Relaxed surfaces of SrEuF4 (P4/mmm)

Miller indices refer to the conventional cell with roughly a = 4.1 Å, c = 5.9 Å. A slab's termination, or an adsorbate's site, needn't be the most stable one. Unless it was free, the lattice is the bulk crystal's, which may come from another functional.

A (101) slab (4 Eu, 16 F and 4 Sr atoms, net moment 28 μB), relaxed in r2SCAN:
24
Lattice="4.1001 0 0 0 7.1038 0 0 0 27.1858" pbc="T T F"
F 0 0.002 7.799
F 2.05 3.551 7.789
Eu 2.05 1.187 8.592
Sr 0 4.735 8.586
F 0 2.382 9.442
F 2.05 5.908 9.431
F 2.05 1.189 11.059
F 0 4.735 11.072
Sr 0 2.372 11.918
Eu 2.05 5.921 11.918
F 2.05 3.547 12.748
F 0 0.011 12.755
F 0 2.364 14.431
F 2.05 5.932 14.438
Sr 0 0.003 15.268
Eu 2.05 3.558 15.268
F 2.05 1.186 16.127
F 0 4.744 16.114
F 0 7.097 17.744
F 2.05 3.571 17.755
Eu 2.05 1.188 18.594
Sr 0 4.744 18.6
F 0 2.373 19.386
F 2.05 5.928 19.397

A (100) slab (8 Eu, 32 F and 8 Sr atoms, net moment 56 μB), relaxed in r2SCAN:
48
Lattice="4.1001 0 0 0 11.6022 0 0 0 31.8604" pbc="T T F"
F 0 1.484 7.846
F 0 4.317 7.846
Eu 2.05 2.901 7.893
Sr 0 0.024 9.814
Sr 0 5.778 9.814
F 2.05 7.113 9.823
F 2.05 10.291 9.823
F 2.05 1.498 9.858
F 2.05 4.303 9.858
Eu 2.05 8.702 11.701
F 0 7.259 11.832
F 0 10.145 11.832
F 0 1.445 11.862
Eu 2.05 2.901 11.908
F 0 4.356 11.862
F 2.05 1.433 13.916
F 2.05 4.368 13.916
Sr 0 5.831 13.882
F 2.05 7.263 13.855
F 2.05 10.14 13.855
Sr 0 11.572 13.882
F 0 1.45 15.933
F 0 4.351 15.933
F 0 7.251 15.928
Eu 2.05 8.702 15.896
F 0 10.152 15.928
Eu 2.05 2.901 15.965
F 2.05 7.234 17.944
F 2.05 10.169 17.944
Sr 0 0.03 17.979
F 2.05 1.462 18.005
F 2.05 4.339 18.005
Sr 0 5.771 17.979
F 0 1.458 20.028
F 0 4.343 20.028
F 0 7.246 19.999
Eu 2.05 8.702 19.953
F 0 10.157 19.999
Eu 2.05 2.901 20.159
F 2.05 1.312 22.037
F 2.05 4.489 22.037
Sr 0 5.825 22.046
F 2.05 7.299 22.002
F 2.05 10.104 22.002
Sr 0 11.579 22.046
F 0 7.285 24.014
Eu 2.05 8.702 23.968
F 0 10.118 24.014

A (201) slab (6 Eu, 24 F and 6 Sr atoms, net moment 42 μB), relaxed in r2SCAN with the first 14 atoms held:
36
Lattice="4.1001 0 0 0 12.3053 0 0 0 27.0574" pbc="T T F"
F 2.05 5.465 11.596
F 0 11.618 11.596
Eu 2.05 0.686 12.081
F 0 2.059 12.566
F 2.05 8.211 12.566
Sr 0 9.573 13.048
F 0 4.782 13.529
F 2.05 10.935 13.529
Eu 2.05 6.155 14.014
F 2.05 1.376 14.499
F 0 7.528 14.499
Sr 0 2.737 14.98
F 2.05 4.099 15.462
F 0 10.252 15.462
F 0 0.564 7.783
Eu 2.05 1.919 8.324
F 0 3.205 8.718
F 2.05 9.558 8.758
Sr 0 10.88 9.198
F 2.05 12.259 9.711
F 0 6.274 9.755
Eu 2.05 7.537 10.184
F 2.05 2.713 10.627
F 0 8.917 10.685
Sr 0 4.139 11.02
Eu 2.05 11.583 16.04
F 0 0.694 16.425
F 2.05 6.828 16.376
Sr 0 8.196 16.892
F 0 3.45 17.342
F 2.05 9.475 17.316
Eu 2.05 4.831 17.844
F 2.05 0.202 18.335
F 0 6.151 18.294
Sr 0 1.489 18.743
F 2.05 2.838 19.265

A (112) slab (5 Eu, 20 F and 5 Sr atoms, net moment 35 μB), relaxed in r2SCAN:
30
Lattice="5.7984 0 0 0 8.2021 0 0 0 23.6707" pbc="T T F"
F 1.36 2.058 7.809
F 4.439 2.058 7.809
F 1.366 6.147 7.815
F 4.432 6.147 7.815
Eu 0 0.007 7.869
Sr 0 4.098 7.859
Sr 2.899 2.056 9.727
Eu 2.899 6.152 9.719
F 1.451 4.108 9.812
F 4.348 4.108 9.812
F 1.449 8.201 9.805
F 4.35 8.201 9.805
Sr 0 0.004 11.835
F 1.45 2.056 11.839
F 4.348 2.056 11.839
Eu 0 4.105 11.835
F 1.45 6.154 11.832
F 4.348 6.154 11.832
F 1.449 0.009 13.866
F 4.35 0.009 13.866
F 1.451 4.102 13.859
F 4.348 4.102 13.859
Sr 2.899 6.154 13.944
Eu 2.899 2.058 13.952
Eu 0 0 15.802
Sr 0 4.112 15.811
F 1.366 2.063 15.856
F 4.432 2.063 15.856
F 1.36 6.152 15.862
F 4.439 6.152 15.862

A (100) slab (4 Eu, 16 F and 4 Sr atoms, net moment 14.1 μB), relaxed in r2SCAN with the first 12 atoms held:
24
Lattice="4.1001 0 0 0 5.8011 0 0 0 29.8103" pbc="T T F"
F 0 1.444 11.83
Eu 2.05 2.901 11.83
F 0 4.357 11.83
Sr 0 0 13.88
F 2.05 1.444 13.88
F 2.05 4.357 13.88
F 0 1.444 15.93
Eu 2.05 2.901 15.93
F 0 4.357 15.93
Sr 0 0 17.98
F 2.05 1.444 17.98
F 2.05 4.357 17.98
F 0 1.539 7.795
F 0 4.262 7.795
Eu 2.05 2.901 7.855
Sr 0 0 9.696
F 2.05 1.453 9.802
F 2.05 4.348 9.802
F 0 1.452 20.007
F 0 4.349 20.007
Eu 2.05 2.901 20.109
Sr 0 0 21.967
F 2.05 1.363 21.999
F 2.05 4.438 21.999
